Relaxed structures from a DFT study of the (101) twin boundary in monoclinic HfO2

They can include metastable forms and reference structures, such as a clean host or a free molecule. Learned potentials proposed many of the starting structures, and made any amorphous part.

One form of the boundary (40 Hf and 80 O atoms), relaxed in r2SCAN:
120
Lattice="5.1817 0 0 0 7.9432 0 0 0 33.8204" pbc="T T T"
Hf 0.22 2.254 0.046
O 1.701 0.874 0.281
O 3.85 3.863 0.251
O 4.291 1.176 1.401
O 1.26 6.127 1.442
Hf 2.814 7.74 1.632
Hf 2.369 4.305 1.734
O 3.919 5.919 1.932
O 0.901 2.915 1.954
O 1.339 0.237 3.126
O 3.499 3.247 3.095
Hf 4.966 1.854 3.315
Hf 0.222 6.357 3.427
O 3.865 0.033 3.621
O 1.651 4.925 3.647
O 1.257 2.287 4.795
O 4.219 5.365 4.771
Hf 2.804 3.906 5.002
Hf 2.372 0.476 5.092
O 3.914 2.075 5.298
O 1.004 6.93 5.322
O 3.622 7.478 6.545
O 1.38 4.245 6.629
Hf 4.991 5.945 6.711
Hf 0.197 2.5 6.822
O 3.943 4.121 6.888
O 1.603 1.058 6.954
O 1.048 6.747 8.148
O 3.842 1.949 8.265
Hf 2.72 7.925 8.326
Hf 2.72 3.953 8.584
O 3.842 5.92 8.645
O 1.048 2.776 8.762
O 3.943 0.15 10.023
O 1.603 5.029 9.956
Hf 0.197 6.472 10.088
Hf 4.991 1.973 10.199
O 1.38 0.273 10.281
O 3.622 3.506 10.365
O 1.004 2.959 11.588
O 3.914 6.046 11.613
Hf 2.372 4.447 11.818
Hf 2.804 7.877 11.908
O 4.219 1.393 12.139
O 1.257 6.259 12.115
O 1.651 0.953 13.264
O 3.865 4.004 13.29
Hf 0.222 2.385 13.484
Hf 4.966 5.826 13.595
O 1.339 4.209 13.784
O 3.499 7.219 13.816
O 3.919 1.948 14.978
O 0.901 6.886 14.956
Hf 2.369 0.334 15.176
Hf 2.814 3.769 15.278
O 1.26 2.155 15.469
O 4.291 5.147 15.509
O 1.701 4.846 16.629
O 3.85 7.834 16.659
Hf 0.22 6.226 16.864
Hf 4.961 1.717 16.956
O 1.332 0.109 17.162
O 3.481 3.098 17.191
O 0.89 2.796 18.311
O 3.921 5.788 18.352
Hf 2.368 4.174 18.542
Hf 2.813 7.61 18.645
O 1.262 5.995 18.842
O 4.281 1.057 18.864
O 1.683 0.725 20.005
O 3.843 3.734 20.037
Hf 0.215 2.117 20.226
Hf 4.959 5.558 20.337
O 1.316 3.939 20.531
O 3.531 6.99 20.557
O 3.924 1.684 21.706
O 0.963 6.55 21.682
Hf 2.377 0.066 21.912
Hf 2.809 3.496 22.003
O 1.268 1.897 22.208
O 4.178 4.984 22.232
O 1.559 4.437 23.455
O 3.802 7.67 23.539
Hf 0.191 5.97 23.621
Hf 4.985 1.472 23.732
O 1.239 7.793 23.798
O 3.579 2.914 23.864
O 4.134 5.167 25.058
O 1.34 2.023 25.175
Hf 2.462 3.99 25.236
Hf 2.462 0.018 25.494
O 1.34 5.995 25.555
O 4.134 1.196 25.672
O 1.239 3.822 26.933
O 3.579 6.886 26.867
Hf 4.985 5.443 26.998
Hf 0.191 1.998 27.109
O 3.802 3.698 27.191
O 1.559 0.465 27.276
O 4.178 1.013 28.499
O 1.268 5.868 28.523
Hf 2.809 7.467 28.728
Hf 2.377 4.037 28.818
O 0.963 2.578 29.049
O 3.924 5.656 29.025
O 3.531 3.018 30.174
O 1.316 7.91 30.2
Hf 4.959 1.586 30.394
Hf 0.215 6.089 30.505
O 1.683 4.696 30.726
O 3.843 7.706 30.694
O 1.262 2.024 31.888
O 4.281 5.028 31.866
Hf 2.813 3.638 32.086
Hf 2.368 0.203 32.188
O 3.921 1.817 32.379
O 0.89 6.767 32.42
O 3.481 7.069 33.539
O 1.332 4.08 33.569
Hf 4.961 5.689 33.774

One form of the boundary (40 Hf and 80 O atoms), relaxed in r2SCAN:
120
Lattice="5.1817 0 0 0 7.9432 0 0 0 33.8925" pbc="T T T"
Hf 2.37 2.251 0.051
O 3.921 3.868 0.247
O 0.886 0.879 0.278
O 3.481 1.173 1.404
O 1.334 6.133 1.431
Hf 4.967 7.742 1.637
Hf 0.224 4.306 1.729
O 3.853 5.921 1.94
O 1.688 2.909 1.964
O 1.259 0.226 3.124
O 4.275 3.246 3.085
Hf 2.81 1.847 3.318
Hf 2.37 6.367 3.418
O 3.914 0.035 3.622
O 0.938 4.941 3.625
O 1.344 2.252 4.837
O 3.553 5.36 4.802
Hf 4.982 3.91 4.994
Hf 0.194 0.457 5.145
O 3.88 2.097 5.298
O 1.604 6.958 5.337
O 1.283 4.371 6.412
O 4.118 7.527 6.494
Hf 2.775 5.942 6.671
Hf 2.392 2.449 6.787
O 3.929 4.09 6.977
O 0.983 1.006 7.054
Hf 4.894 0.104 8.473
O 3.51 1.586 8.473
O 1.558 3.169 8.473
Hf 0.148 4.571 8.473
O 1.332 6.247 8.473
O 3.867 6.161 8.473
O 0.983 1.006 9.892
O 3.929 4.09 9.97
Hf 2.392 2.449 10.159
Hf 2.775 5.942 10.275
O 1.283 4.371 10.535
O 4.118 7.527 10.452
O 3.88 2.097 11.648
O 1.604 6.958 11.61
Hf 0.194 0.457 11.801
Hf 4.982 3.91 11.952
O 1.344 2.252 12.11
O 3.553 5.36 12.144
O 3.914 0.035 13.324
O 0.938 4.941 13.321
Hf 2.37 6.367 13.528
Hf 2.81 1.847 13.629
O 1.259 0.226 13.822
O 4.275 3.246 13.861
O 1.688 2.909 14.983
O 3.853 5.921 15.006
Hf 0.224 4.306 15.217
Hf 4.967 7.742 15.309
O 3.481 1.173 15.542
O 1.334 6.133 15.516
O 0.886 0.879 16.668
O 3.921 3.868 16.699
Hf 2.37 2.251 16.895
Hf 2.812 5.693 16.997
O 1.261 4.075 17.194
O 4.296 7.064 17.224
O 3.848 1.811 18.377
O 1.701 6.77 18.35
Hf 0.215 0.201 18.584
Hf 4.958 3.637 18.675
O 1.329 2.023 18.886
O 3.494 5.035 18.91
O 0.907 4.697 20.032
O 3.922 7.717 20.071
Hf 2.372 6.096 20.264
Hf 2.812 1.576 20.365
O 4.244 3.002 20.571
O 1.268 7.908 20.568
O 1.628 2.583 21.748
O 3.838 5.691 21.783
Hf 0.2 4.034 21.941
Hf 4.988 7.486 22.092
O 1.301 5.847 22.245
O 3.578 0.985 22.283
O 1.064 0.416 23.44
O 3.898 3.573 23.358
Hf 2.407 2.001 23.618
Hf 2.79 5.495 23.734
O 1.253 3.853 23.923
O 4.199 6.938 24
O 3.849 1.697 25.419
O 1.315 1.782 25.419
Hf 5.033 3.373 25.419
O 3.623 4.774 25.419
O 1.672 6.357 25.419
Hf 0.287 7.839 25.419
O 4.199 6.938 26.839
O 1.253 3.853 26.916
Hf 2.79 5.495 27.105
Hf 2.407 2.001 27.221
O 1.064 0.416 27.399
O 3.898 3.573 27.481
O 3.578 0.985 28.556
O 1.301 5.847 28.594
Hf 4.988 7.486 28.747
Hf 0.2 4.034 28.898
O 1.628 2.583 29.09
O 3.838 5.691 29.056
O 4.244 3.002 30.267
O 1.268 7.908 30.271
Hf 2.812 1.576 30.474
Hf 2.372 6.096 30.575
O 0.907 4.697 30.807
O 3.922 7.717 30.768
O 3.494 5.035 31.929
O 1.329 2.023 31.953
Hf 4.958 3.637 32.164
Hf 0.215 0.201 32.255
O 3.848 1.811 32.462
O 1.701 6.77 32.489
O 1.261 4.075 33.645
O 4.296 7.064 33.614
Hf 2.812 5.693 33.842

One form of the boundary (120 Hf and 240 O atoms), relaxed in r2SCAN:
360
Lattice="10.3634 7.9432 0 -5.1817 7.9432 0 -5.1991 -0.0809 33.8374" pbc="T T T"
Hf 0.219 2.249 0.047
Hf 0.22 10.2 0.035
Hf 5.403 10.198 0.049
O -1.33 3.864 0.252
O 3.851 3.86 0.253
O -3.49 8.804 0.275
O 1.689 8.806 0.278
O 6.871 8.807 0.283
O 3.85 11.814 0.257
O -0.901 1.185 1.408
O -3.919 6.124 1.442
O 1.261 6.122 1.435
O -0.898 9.13 1.397
O 4.278 9.137 1.405
O 6.444 6.121 1.452
Hf -2.368 7.743 1.63
Hf 2.815 7.74 1.629
Hf 7.992 7.74 1.639
Hf -2.81 4.306 1.737
Hf 2.366 4.303 1.727
Hf 2.37 12.255 1.743
O -1.266 5.922 1.93
O 3.917 5.923 1.937
O 0.915 10.854 1.94
O 3.92 13.868 1.935
O 0.918 2.894 1.951
O 6.096 10.849 1.955
O -1.664 3.262 3.101
O 3.525 3.28 3.101
O -3.841 8.177 3.13
O 1.339 8.162 3.132
O 6.519 8.171 3.14
O 3.517 11.215 3.11
Hf -0.214 1.851 3.322
Hf -0.205 9.804 3.303
Hf 4.967 9.802 3.318
Hf 0.212 6.352 3.428
Hf 5.403 14.296 3.43
Hf 5.392 6.358 3.459
O 1.615 4.899 3.629
O -1.313 7.98 3.619
O 3.874 7.985 3.615
O 9.047 7.977 3.625
O -3.534 4.92 3.65
O 1.635 12.87 3.672
O 1.28 10.263 4.726
O 1.264 2.282 4.805
O -0.979 5.385 4.788
O 4.142 5.451 4.798
O 6.441 10.232 4.794
O 4.21 13.318 4.769
Hf -2.367 3.905 5.007
Hf 2.78 3.915 4.987
Hf 2.794 11.833 5.01
Hf -2.801 8.411 5.095
Hf 2.381 8.384 5.086
Hf 7.547 8.407 5.098
O -1.265 2.068 5.302
O -4.177 6.933 5.329
O 1.031 6.878 5.317
O -1.259 10.016 5.282
O 3.912 9.996 5.309
O 6.14 6.95 5.361
O -3.799 4.247 6.632
O -1.55 7.477 6.56
O 3.614 15.408 6.558
O 1.353 4.25 6.658
Hf -0.171 5.939 6.727
O 1.376 12.123 6.742
Hf 4.986 13.884 6.705
Hf 0.196 2.495 6.845
O 3.883 4.122 6.815
Hf 4.87 6.019 6.776
O 3.505 7.508 6.756
O 1.471 9.006 6.787
Hf 0.136 10.471 6.793
Hf 5.396 10.451 6.809
O -1.24 4.113 6.891
O 6.802 9.017 6.949
O 3.944 12.069 6.861
O -3.546 9.009 6.962
O -4.135 6.739 8.154
O 6.22 6.778 8.156
O 0.996 6.859 8.188
O 3.86 9.958 8.245
O -1.345 1.94 8.273
Hf -2.477 7.897 8.33
Hf 7.884 7.926 8.329
O -1.284 9.952 8.287
Hf 2.41 8.355 8.445
Hf -2.458 3.935 8.592
Hf 2.752 3.919 8.594
Hf 2.745 11.878 8.575
O 4.054 5.585 8.744
O -1.341 5.887 8.658
O 3.848 13.817 8.657
O 1.043 2.736 8.782
O 1.271 10.335 8.817
O 6.236 10.696 8.765
O 1.613 5.02 9.939
O 1.553 12.861 9.925
O -3.586 5.007 9.962
O 3.892 8.049 9.956
O -6.433 8.063 10.022
O -1.258 8.077 10.019
Hf -4.996 6.442 10.1
Hf 0.188 6.427 10.105
Hf 5.363 6.417 10.077
Hf -0.199 1.945 10.208
Hf 5.009 9.866 10.197
O -3.816 8.187 10.301
O 6.55 8.209 10.299
Hf -0.212 9.885 10.253
O -1.571 3.478 10.378
O 1.344 8.185 10.378
O -1.622 11.343 10.43
O 3.626 11.407 10.383
O 0.964 2.948 11.603
O -1.283 6.015 11.619
O 3.912 6.007 11.628
O 0.979 10.872 11.616
O 6.176 10.866 11.593
O 3.902 13.953 11.612
Hf -2.822 4.413 11.826
Hf 2.357 4.407 11.832
Hf 2.371 12.342 11.81
Hf -2.393 7.837 11.919
Hf 2.816 7.824 11.923
Hf 7.972 7.842 11.91
O -3.939 6.224 12.126
O 1.244 6.211 12.129
O 4.237 9.269 12.128
O 1.259 14.146 12.099
O -0.97 1.348 12.15
O -0.937 9.254 12.169
O -1.332 3.967 13.299
O -3.53 8.873 13.27
O 1.67 8.866 13.278
O 6.825 8.857 13.272
O -1.328 11.899 13.3
O 3.855 11.902 13.291
Hf 0.207 2.348 13.496
Hf 0.223 10.282 13.511
Hf 5.396 10.287 13.489
Hf -5.411 5.786 13.602
Hf -0.228 5.787 13.606
Hf 4.968 5.774 13.598
O -3.856 4.168 13.791
O 1.328 4.169 13.801
O -1.71 7.163 13.83
O 3.494 7.165 13.833
O 1.335 12.112 13.797
O 3.483 15.116 13.822
O -1.274 1.908 14.987
O 6.074 6.844 14.961
O -4.301 6.854 14.962
O 0.884 6.856 14.962
O -1.27 9.846 14.99
O 3.914 9.848 14.983
Hf -2.824 8.237 15.186
Hf 2.366 8.233 15.185
Hf 7.542 8.236 15.183
Hf -2.38 3.73 15.287
Hf -2.378 11.67 15.287
Hf 2.807 11.67 15.286
O -0.894 5.101 15.521
O 4.292 5.096 15.517
O -3.933 10.059 15.48
O 1.253 10.057 15.482
O 6.433 10.059 15.476
O 4.284 13.046 15.516
O -3.489 4.812 16.637
O 1.7 4.814 16.635
O 1.7 12.75 16.638
O -6.523 7.794 16.669
O -1.344 7.793 16.668
O 3.845 7.793 16.668
Hf -4.974 6.187 16.872
Hf 0.212 6.187 16.87
Hf 5.396 6.182 16.869
Hf -5.413 9.623 16.968
Hf -0.23 9.618 16.967
Hf 4.956 9.618 16.965
O -1.717 3.055 17.2
O -3.863 8.012 17.17
O 1.326 8.012 17.169
O 6.506 8.011 17.168
O -1.717 10.992 17.202
O 3.472 10.994 17.201
O -4.302 2.759 18.321
O -4.309 10.709 18.32
O 0.877 10.705 18.316
O -6.45 5.747 18.362
O -1.271 5.748 18.356
O 3.916 5.747 18.357
Hf -2.824 4.136 18.552
Hf 2.36 4.136 18.551
Hf 2.363 12.075 18.551
Hf -7.56 7.57 18.654
Hf -2.383 7.572 18.652
Hf 2.807 7.569 18.651
O 1.252 5.96 18.847
O 1.257 13.898 18.85
O -3.931 5.957 18.854
O -0.901 8.95 18.875
O -6.092 8.961 18.877
O 4.283 8.952 18.875
O -3.501 0.689 20.016
O -1.352 3.693 20.04
O -3.512 8.64 20.005
O 1.692 8.642 20.007
O -1.345 11.636 20.036
O 3.839 11.637 20.047
Hf -4.985 10.031 20.239
Hf 0.21 10.019 20.232
Hf 5.394 10.019 20.235
Hf -5.413 5.519 20.349
Hf -0.241 5.523 20.326
Hf -0.224 13.457 20.342
O -3.872 3.904 20.546
O 1.311 3.906 20.538
O 1.314 11.839 20.538
O -6.842 6.948 20.565
O -1.688 6.94 20.56
O 3.513 6.932 20.567
O -1.277 1.659 21.738
O -4.254 6.537 21.71
O 0.92 6.552 21.669
O -1.261 9.595 21.708
O 3.921 9.581 21.711
O 0.952 14.458 21.687
Hf -7.989 7.964 21.927
Hf -2.833 7.982 21.914
Hf 2.376 7.968 21.919
Hf -2.388 3.463 22.028
Hf -2.375 11.398 22.006
Hf 2.804 11.393 22.012
O -3.92 1.852 22.225
O -6.193 4.939 22.244
O -0.996 4.934 22.221
O -3.929 9.799 22.209
O 1.266 9.791 22.218
O -0.981 12.858 22.234
O 1.605 4.463 23.408
O -3.644 4.399 23.454
O -6.567 7.597 23.538
O -1.361 7.621 23.46
O 3.798 7.619 23.536
O 1.554 12.327 23.46
Hf -5.026 5.939 23.64
Hf 0.195 5.92 23.585
Hf 0.182 13.861 23.63
Hf -0.205 9.378 23.732
Hf 4.979 9.364 23.737
O 1.241 7.728 23.819
O 6.415 7.743 23.816
Hf -5.381 9.388 23.76
O -1.57 2.945 23.913
O -3.909 7.757 23.882
O -1.63 10.786 23.899
O 3.568 10.799 23.875
O -1.289 5.471 25.021
O -6.253 5.109 25.073
O -4.071 10.221 25.093
O -1.06 13.069 25.055
O -3.866 1.988 25.18
O 1.324 9.919 25.179
Hf -2.769 11.886 25.244
Hf 2.44 11.87 25.245
Hf -2.762 3.927 25.263
Hf -2.428 7.45 25.393
Hf -7.901 7.879 25.508
Hf 2.459 7.909 25.508
O -3.877 5.847 25.593
O 1.266 5.853 25.55
O -1.013 8.947 25.65
O 1.327 13.865 25.564
O -6.237 9.028 25.681
O 4.118 9.067 25.683
O -6.82 6.788 26.888
O 3.529 6.796 26.876
O 1.223 11.692 26.946
O -3.962 3.736 26.976
Hf -0.153 5.334 27.044
Hf -5.414 5.354 27.029
O -3.9 11.683 27.023
Hf -0.213 13.31 26.992
Hf -5.004 1.921 27.132
O -1.393 3.682 27.096
O -1.488 6.8 27.05
O -3.523 8.297 27.081
Hf -4.888 9.786 27.061
Hf 0.153 9.866 27.11
O -6.582 3.615 27.205
O -1.371 11.556 27.179
O -3.632 0.397 27.28
O 1.533 8.328 27.277
O -3.93 5.809 28.528
O -6.157 8.855 28.477
O -1.048 8.927 28.521
O 4.159 8.872 28.509
O 1.247 13.737 28.535
O 1.242 5.789 28.555
Hf -7.564 7.398 28.739
Hf 2.784 7.394 28.743
Hf -2.811 3.972 28.827
Hf -2.398 7.422 28.752
Hf 2.35 11.9 28.831
Hf -2.797 11.891 28.85
O -6.458 5.574 29.044
O -4.159 10.354 29.04
O 0.961 10.421 29.049
O -1.281 13.523 29.033
O -4.227 2.487 29.068
O -1.298 5.542 29.112
O -1.653 2.935 30.166
O -9.064 7.828 30.213
O -3.891 7.82 30.223
O 1.295 7.825 30.218
O -1.632 10.906 30.208
O 3.516 10.886 30.187
Hf -5.421 1.509 30.408
Hf -5.409 9.447 30.378
Hf -0.23 9.454 30.41
Hf -4.984 6.003 30.52
Hf 0.187 6.001 30.534
Hf 0.196 13.955 30.516
O -3.534 4.591 30.727
O -6.536 7.634 30.697
O -1.357 7.643 30.706
O 3.824 7.628 30.707
O -3.542 12.525 30.736
O 1.647 12.543 30.736
O -3.937 1.937 31.903
O -6.113 4.957 31.882
O -0.933 4.951 31.897
O -3.934 9.883 31.9
O 1.249 9.884 31.907
O -0.935 12.911 31.887
Hf -2.388 3.55 32.094
Hf -2.383 11.502 32.111
Hf 2.793 11.5 32.1
Hf -8.009 8.066 32.198
Hf -2.833 8.066 32.208
Hf 2.351 8.062 32.208
O -4.295 6.669 32.432
O 0.88 6.675 32.441
O -6.461 9.684 32.385
O -1.278 9.684 32.403
O 3.902 9.681 32.395
O 0.884 14.621 32.43
O -3.867 3.992 33.58
O -6.889 6.998 33.554
O -1.706 7 33.559
O 3.472 7.001 33.562
O -3.868 11.945 33.584
O 1.313 11.941 33.586
Hf -5.421 5.608 33.788
Hf -0.237 5.606 33.803
Hf -0.237 13.557 33.79

One form of the boundary (72 Hf and 144 O atoms), relaxed in r2SCAN:
216
Lattice="5.1817 0 0 0 15.8864 0 0.0028 -3.9783 30.4847" pbc="T T T"
Hf 2.37 2.249 0.05
Hf 2.366 10.196 0.053
O 3.923 3.876 0.245
O 3.915 11.809 0.244
O 0.912 0.855 0.269
O 0.885 8.819 0.278
O 3.516 1.21 1.407
O 1.334 6.136 1.438
O 3.473 9.115 1.41
O 1.336 14.072 1.433
Hf 4.974 -0.199 1.636
Hf 4.958 7.747 1.637
Hf 0.229 4.302 1.728
Hf 0.22 12.253 1.737
O 3.854 5.926 1.942
O 3.861 13.862 1.939
O 1.658 2.876 1.957
O 1.678 10.844 1.97
O 1.274 0.229 3.102
O 4.231 3.304 3.099
O 1.247 8.171 3.142
O 4.269 11.199 3.07
Hf 2.812 1.839 3.315
Hf 2.81 9.809 3.323
Hf 2.363 6.372 3.413
Hf 2.378 14.309 3.418
O 3.932 0.031 3.606
O 0.996 4.886 3.617
O 3.898 7.976 3.627
O 0.95 12.878 3.636
O 1.348 2.247 4.844
O 3.636 5.466 4.849
O 3.542 13.264 4.81
O 1.386 10.141 4.941
Hf 4.995 3.899 4.992
Hf 4.992 11.851 5.027
Hf 0.206 0.434 5.146
Hf 0.186 8.405 5.144
O 3.94 10.03 5.227
O 3.896 2.087 5.277
O 1.501 6.866 5.315
O 1.694 14.97 5.308
O 1.297 4.37 6.419
O 4.129 -0.43 6.484
O 1.043 12.649 6.45
O 3.83 7.843 6.574
Hf 2.743 5.926 6.65
Hf 2.765 13.816 6.652
Hf 2.425 2.388 6.788
Hf 2.69 9.907 6.906
O 3.933 4.049 6.956
O 3.841 11.856 6.978
O 0.991 0.979 7.057
O 1.034 8.709 7.079
O 1.596 10.973 8.288
Hf 4.915 0.029 8.446
O 3.895 6.119 8.396
Hf 0.197 12.439 8.401
O 3.912 14.017 8.414
O 3.522 1.532 8.466
O 1.589 3.135 8.457
Hf 0.155 4.5 8.466
O 1.341 6.188 8.521
Hf 4.974 7.931 8.536
O 1.368 14.172 8.558
O 3.604 9.44 8.676
O 0.977 0.966 9.881
O 3.941 4.039 9.948
O 1.005 8.898 9.91
O 3.908 11.981 9.947
Hf 2.396 2.382 10.147
Hf 2.371 10.405 10.145
Hf 2.788 13.836 10.221
Hf 2.792 5.87 10.266
O 4.121 -0.486 10.419
O 1.255 12.219 10.434
O 1.293 4.298 10.531
O 4.225 7.344 10.48
O 1.604 -1.056 11.582
O 3.882 2.029 11.627
O 1.656 6.912 11.597
O 3.866 9.957 11.619
Hf 0.2 0.385 11.78
Hf 0.22 8.343 11.814
Hf 4.989 3.836 11.941
Hf 4.961 11.789 11.917
O 1.346 2.182 12.103
O 3.527 5.247 12.145
O 1.338 10.167 12.104
O 3.531 13.224 12.123
O 3.915 -0.037 13.301
O 0.924 4.887 13.307
O 3.922 7.909 13.313
O 0.92 12.824 13.285
Hf 2.365 -1.651 13.5
Hf 2.377 6.291 13.512
Hf 2.815 1.774 13.611
Hf 2.812 9.73 13.608
O 1.262 0.155 13.803
O 4.288 3.165 13.848
O 1.265 8.108 13.797
O 4.271 11.128 13.829
O 1.691 2.837 14.966
O 3.853 5.842 14.985
O 1.686 10.79 14.962
O 3.852 13.798 14.987
Hf 0.223 4.232 15.202
Hf 0.219 12.182 15.197
Hf 4.965 -0.274 15.288
Hf 4.962 7.676 15.283
O 1.333 -1.889 15.498
O 3.499 1.118 15.523
O 1.332 6.066 15.499
O 3.493 9.071 15.519
O 0.896 8.744 16.637
O 0.914 0.78 16.655
O 3.92 3.8 16.688
O 3.922 11.753 16.682
Hf 2.372 2.178 16.877
Hf 2.37 10.134 16.874
Hf 2.808 5.617 16.973
Hf 2.82 13.559 16.984
O 4.264 -0.916 17.199
O 1.263 3.999 17.172
O 4.26 7.021 17.178
O 1.27 11.945 17.183
O 1.657 6.661 18.34
O 1.653 -1.316 18.362
O 3.846 1.741 18.381
O 3.839 9.726 18.382
Hf 0.196 8.072 18.544
Hf 0.223 0.119 18.568
Hf 4.964 3.565 18.67
Hf 4.985 11.523 18.705
O 1.318 1.952 18.865
O 3.529 4.996 18.888
O 1.302 9.879 18.857
O 3.581 12.964 18.902
O 0.96 4.564 20.004
O 3.892 7.61 19.954
O 3.93 -0.311 20.051
O 1.063 12.394 20.066
Hf 2.392 6.038 20.218
Hf 2.397 -1.928 20.264
Hf 2.813 1.503 20.34
Hf 2.788 9.526 20.338
O 1.276 -0.073 20.538
O 1.244 7.869 20.537
O 4.179 3.01 20.575
O 4.207 10.942 20.604
O 1.581 2.468 21.808
O 3.817 -2.264 21.926
Hf 0.211 3.977 21.948
O 3.843 5.72 21.964
Hf 5.03 7.408 22.019
O 3.595 8.773 22.028
O 1.662 10.376 22.019
Hf 0.269 11.879 22.039
O 1.272 -2.109 22.071
Hf 4.988 -0.531 22.083
O 1.29 5.789 22.088
O 3.589 0.935 22.197
O 4.151 3.199 23.406
O 4.193 10.93 23.428
O 1.343 0.052 23.507
O 1.252 7.859 23.529
Hf 2.494 2.001 23.579
Hf 2.759 9.52 23.697
Hf 2.42 -1.908 23.832
Hf 2.441 5.982 23.834
O 1.355 4.065 23.911
O 4.141 -0.741 24.034
O 1.056 12.338 24.001
O 3.888 7.538 24.066
O 3.49 -3.062 25.177
O 3.683 5.042 25.169
O 1.289 9.821 25.208
O 1.244 1.878 25.258
Hf 4.999 3.503 25.341
Hf 4.979 11.474 25.338
Hf 0.192 0.057 25.457
O 3.799 1.767 25.543
Hf 0.189 8.009 25.493
O 1.548 6.442 25.636
O 3.836 9.661 25.641
O 1.643 -1.356 25.675
O 4.235 -0.97 26.849
O 1.287 3.932 26.857
O 4.188 7.022 26.867
O 1.253 11.877 26.879
Hf 2.806 -2.401 27.067
Hf 2.821 5.536 27.071
Hf 2.375 2.099 27.162
Hf 2.373 10.069 27.17
O 3.937 3.737 27.343
O 0.916 0.709 27.414
O 0.954 8.604 27.386
O 3.91 11.679 27.382
O 1.324 -1.954 28.546
O 3.507 1.064 28.515
O 1.33 5.982 28.542
O 3.526 9.032 28.527
Hf 4.965 -0.345 28.747
Hf 0.226 4.162 28.848
Hf 4.955 7.606 28.756
Hf 0.211 12.107 28.849
O 3.851 5.772 29.047
O 3.848 -2.164 29.052
O 1.712 2.793 29.075
O 1.669 10.698 29.078
O 1.27 0.099 30.241
O 4.3 3.089 30.207
O 1.262 8.033 30.24
O 4.272 11.053 30.215
Hf 2.818 1.712 30.432
Hf 2.814 9.659 30.435
